Tetragonal Ba4Hf3PbO12 from first principles

This crystal was modelled from Ba4Hf3TiO12 (Amm2; itself a constructed crystal) by replacing Ti by Pb.

We optimised the atoms and lattice with plane-wave r2SCAN in our DFT code, keeping the symmetry. We then ran the hybrid HSE06 (our DFT code) on the result. For comparison we relaxed it with PBEsol (our DFT code).

Computing times, on virtual CPUs of a shared AMD EPYC server
Method | k-points | One run
r2SCAN (our DFT code) | 1×5×5 | 53 s on 1 CPU
PBEsol (our DFT code) | 1×5×5 | 29 s on 1 CPU
mBJ (VASP) | 1×5×5 | not given
M06-2X (VASP) | 1×3×3 | not given
HSE06 (our DFT code) | 1×3×3 | 69 s on 1 CPU
One run is the wall time to compute the 20-atom cell from scratch, at fixed geometry with those k-points, plus any analysis of its bands, orbitals and charges, which differs between methods.

Spin-orbit coupling is left out of the properties listed below, though the crystal holds Pb. A static permittivity above about 25 can be sensitive to the pseudopotentials for Ba and Hf. Programs then differ by 10 to 40%, and two that agree can share an error.

data_Ba4Hf3PbO12
_symmetry_space_group_name_H-M 'P4/mmm'
_symmetry_Int_Tables_number 123
_cell_length_a 4.203
_cell_length_b 4.203
_cell_length_c 16.806
_cell_angle_alpha 90
_cell_angle_beta 90
_cell_angle_gamma 90
loop_
_atom_site_label
_atom_site_fract_x
_atom_site_fract_y
_atom_site_fract_z
O1 0 0 0.1239
O2 0 0 0.3706
O3 0 0.5 0
O4 0 0.5 0.5
O5 0 0.5 0.2475
Pb1 0 0 0.5
Ba1 0.5 0.5 0.1241
Ba2 0.5 0.5 0.373
Hf1 0 0 0
Hf2 0 0 0.2474

Band gap (eV): r2SCAN gives 1.46, HSE06 gives 2.09, PBEsol gives 1.19
Formation energy (eV/atom): r2SCAN gives −3.213, PBEsol gives −3.005
Volume per atom (Å³): r2SCAN gives 14.84, PBEsol gives 14.66
Mean static permittivity: r2SCAN gives 38.6, PBEsol gives 52.2

In r2SCAN the gap is indirect; the valence edge is mainly O p; the conduction edge is mainly O p and Pb s. M06-2X typically makes a semiconductor's gap 2.3 eV too wide. The hybrid M06-2X in the program VASP disagrees on the band gap, giving 5.48 eV.

At 0 K, r2SCAN finds no imaginary vibration at the zone centre, though the machine-learned potential MACE-MPA-0 finds it unstable, with imaginary vibration in a supercell of 80 atoms (down to 153i cm⁻¹).